Relaxed crystal structures

Sr11Ru10O33 (P-1), relaxed in r2SCAN:
{"group": "P-1", "cell": {"a": 8.827, "b": 8.795, "c": 9.647, "alpha": 100.49, "beta": 90.21, "gamma": 113.8}, "sites": [["Sr", "1a", 0, 0, 0], ["Sr", "2i", 0.111, 0.746, 0.4557], ["Sr", "2i", 0.1875, 0.4594, 0.9074], ["Sr", "2i", 0.2883, 0.1766, 0.3775], ["Sr", "2i", 0.3679, 0.9083, 0.8022], ["Sr", "2i", 0.46, 0.6596, 0.2793], ["Ru", "2i", 0.0496, 0.3651, 0.2276], ["Ru", "2i", 0.1359, 0.0894, 0.6868], ["Ru", "2i", 0.2306, 0.8206, 0.1342], ["Ru", "2i", 0.3124, 0.5405, 0.5892], ["Ru", "2i", 0.4055, 0.2711, 0.0471], ["O", "1b", 0, 0, 0.5], ["O", "1e", 0.5, 0.5, 0], ["O", "1h", 0.5, 0.5, 0.5], ["O", "2i", 0.058, 0.8703, 0.7465], ["O", "2i", 0.0563, 0.8713, 0.2254], ["O", "2i", 0.0675, 0.6931, 0.9602], ["O", "2i", 0.1387, 0.5892, 0.6896], ["O", "2i", 0.1587, 0.6062, 0.2122], ["O", "2i", 0.1601, 0.4163, 0.4219], ["O", "2i", 0.2324, 0.3181, 0.6492], ["O", "2i", 0.2314, 0.3189, 0.1463], ["O", "2i", 0.264, 0.1942, 0.8688], ["O", "2i", 0.3071, 0.0472, 0.6016], ["O", "2i", 0.3063, 0.0305, 0.0621], ["O", "2i", 0.3682, 0.9273, 0.2998], ["O", "2i", 0.3882, 0.7442, 0.531], ["O", "2i", 0.4065, 0.7621, 0.0434], ["O", "2i", 0.4613, 0.659, 0.7689]]}

Sr2AlRuO6 (Fm-3m), relaxed in r2SCAN:
{"group": "Fm-3m", "cell": {"a": 7.695}, "sites": [["Sr", "8c", 0.25, 0.25, 0.25], ["Al", "4b", 0.5, 0.5, 0.5], ["Ru", "4a", 0, 0, 0], ["O", "24e", 0.2529, 0, 0]]}

Sr2FeRuO6 (Fm-3m), relaxed in r2SCAN:
{"group": "Fm-3m", "cell": {"a": 7.843}, "sites": [["Sr", "8c", 0.25, 0.25, 0.25], ["Fe", "4b", 0.5, 0.5, 0.5], ["Ru", "4a", 0, 0, 0], ["O", "24e", 0.2475, 0, 0]]}

Sr3CaAl2Ru2O12 (P42/nnm), relaxed in r2SCAN:
{"group": "P4_2/nnm", "origin": 2, "cell": {"a": 7.685, "c": 7.618}, "sites": [["Sr", "2a", 0.25, 0.75, 0.25], ["Sr", "4c", 0.25, 0.25, 0.25], ["Ca", "2b", 0.75, 0.25, 0.25], ["Al", "4e", 0, 0, 0.5], ["Ru", "4f", 0, 0, 0], ["O", "8m", 0.0129, 0.9871, 0.2537], ["O", "16n", 0.002, 0.7473, 0.9841]]}

KSrTiRuO6 (F-43m), relaxed in r2SCANh:
{"group": "F-43m", "cell": {"a": 7.774}, "sites": [["Sr", "4c", 0.25, 0.25, 0.25], ["K", "4d", 0.75, 0.75, 0.75], ["Ti", "4b", 0.5, 0.5, 0.5], ["Ru", "4a", 0, 0, 0], ["O", "24f", 0.2491, 0, 0]]}

KSr3AlTiRu2O12 (Fd-3m), relaxed in r2SCAN:
{"group": "Fd-3m", "origin": 2, "cell": {"a": 15.505}, "sites": [["K", "8a", 0.125, 0.125, 0.125], ["K", "8b", 0.375, 0.375, 0.375], ["Sr", "48f", 0.3765, 0.125, 0.125], ["Ti", "16c", 0, 0, 0], ["Al", "16d", 0.5, 0.5, 0.5], ["Ru", "32e", 0.2522, 0.2522, 0.2522], ["O", "96g", 0.9979, 0.9979, 0.1256], ["O", "96g", 0.5017, 0.5017, 0.3766]]}

K8Sr8Zr3Ti5Ru8O48 (R3m), relaxed in r2SCAN:
{"group": "R3m", "cell": {"a": 11.155, "c": 27.363}, "sites": [["Sr", "3a", 0, 0, 0.125], ["Sr", "3a", 0, 0, 0.6212], ["Sr", "9b", 0.8305, 0.1695, 0.2899], ["Sr", "9b", 0.1671, 0.8329, 0.4605], ["K", "3a", 0, 0, 0.8751], ["K", "3a", 0, 0, 0.3759], ["K", "9b", 0.1679, 0.8321, 0.7093], ["K", "9b", 0.8333, 0.1667, 0.5411], ["Ti", "3a", 0, 0, -0.0011], ["Ti", "3a", 0, 0, 0.4975], ["Ti", "9b", 0.8338, 0.1662, 0.1665], ["Zr", "9b", 0.1666, 0.8334, 0.3339], ["Ru", "3a", 0, 0, 0.248], ["Ru", "3a", 0, 0, 0.7527], ["Ru", "9b", 0.1645, 0.8355, 0.0849], ["Ru", "9b", 0.8343, 0.1657, 0.9152], ["O", "9b", 0.9166, 0.0834, 0.2077], ["O", "9b", 0.0835, 0.9165, 0.7931], ["O", "9b", 0.0805, 0.9195, 0.2896], ["O", "9b", 0.9193, 0.0807, 0.7116], ["O", "9b", 0.0832, 0.9168, 0.0433], ["O", "9b", 0.9174, 0.0826, 0.9585], ["O", "9b", 0.2497, 0.7503, 0.1261], ["O", "9b", 0.7512, 0.2488, 0.8752], ["O", "18c", 0.9996, 0.7505, 0.126], ["O", "18c", 0.0004, 0.2492, 0.8751], ["O", "18c", 0.3268, 0.9142, 0.0444], ["O", "18c", 0.6732, 0.0854, 0.9567]]}

Ba3Sr13Al8Ru8O48 (R3m), relaxed in r2SCAN:
{"group": "R3m", "cell": {"a": 10.94, "c": 26.781}, "sites": [["Sr", "3a", 0, 0, 0.125], ["Sr", "3a", 0, 0, 0.625], ["Ba", "9b", 0.8333, 0.1667, 0.2917], ["Sr", "9b", 0.1667, 0.8333, 0.4583], ["Sr", "3a", 0, 0, 0.8745], ["Sr", "3a", 0, 0, 0.3756], ["Sr", "9b", 0.1663, 0.8337, 0.7087], ["Sr", "9b", 0.8337, 0.1663, 0.5414], ["Al", "3a", 0, 0, 0.0006], ["Al", "3a", 0, 0, 0.5], ["Al", "9b", 0.8333, 0.1667, 0.1662], ["Al", "9b", 0.1674, 0.8326, 0.3338], ["Ru", "3a", 0, 0, 0.2494], ["Ru", "3a", 0, 0, 0.75], ["Ru", "9b", 0.1666, 0.8334, 0.0839], ["Ru", "9b", 0.8325, 0.1675, 0.9163], ["O", "9b", 0.9167, 0.0833, 0.2066], ["O", "9b", 0.0843, 0.9157, 0.7919], ["O", "9b", 0.0844, 0.9156, 0.292], ["O", "9b", 0.916, 0.084, 0.708], ["O", "9b", 0.0816, 0.9184, 0.0426], ["O", "9b", 0.9172, 0.0828, 0.9588], ["O", "9b", 0.2509, 0.7491, 0.1258], ["O", "9b", 0.7488, 0.2512, 0.8744], ["O", "18c", 0.9982, 0.7491, 0.1255], ["O", "18c", -0.0004, 0.2504, 0.8733], ["O", "18c", 0.3372, 0.9191, 0.0425], ["O", "18c", 0.6649, 0.0859, 0.9588]]}

KSrMnRuO6 (F-43m), relaxed in r2SCAN:
{"group": "F-43m", "cell": {"a": 7.681}, "sites": [["Sr", "4c", 0.25, 0.25, 0.25], ["K", "4d", 0.75, 0.75, 0.75], ["Mn", "4b", 0.5, 0.5, 0.5], ["Ru", "4a", 0, 0, 0], ["O", "24f", 0.2532, 0, 0]]}
